Relaxed structures: I41md NbP(001) on P63mc GaN(10-10)

3 cells of NbP(001) on 2 of GaN(10-10), with [010] along [1-210]; the film is strained by +3.6% and −4.6% in the plane and +0.6% along its normal. The learned potential PET-MAD placed the film on the substrate, for up to three pairs of terminations. DFT then relaxed up to 6 Å on each side of the interface, with the rest of the substrate held and the rest of the film rigid, and the same atoms of each slab alone.

The strained slab of I41md NbP(001) alone (15 Nb and 15 P atoms), relaxed in r2SCAN+rVV10:
30
Lattice="3.1824 0 0 0 10.3655 0 0 0 25.6" pbc="T T F"
Nb 1.597 2.926 6.605
Nb 1.597 6.381 6.605
Nb 1.597 9.836 6.605
P 0.006 1.198 7.431
P 0.006 4.654 7.431
P 0.006 8.109 7.431
Nb 1.597 1.198 9.371
Nb 1.597 4.653 9.371
Nb 1.597 8.108 9.371
P 0.006 2.926 10.341
P 0.006 6.381 10.341
P 0.006 9.836 10.341
Nb 0.006 1.198 12.217
Nb 0.006 4.653 12.217
Nb 0.006 8.108 12.217
P 1.597 2.926 13.181
P 1.597 6.381 13.181
P 1.597 9.836 13.181
Nb 0.007 2.918 15.102
Nb 0.007 6.373 15.102
Nb 0.007 9.828 15.102
P 1.599 1.189 16.065
P 1.599 4.644 16.065
P 1.599 8.099 16.065
Nb 1.597 2.916 17.982
Nb 1.597 6.371 17.982
Nb 1.597 9.826 17.982
P 0.003 1.187 18.886
P 0.003 4.642 18.886
P 0.003 8.097 18.886
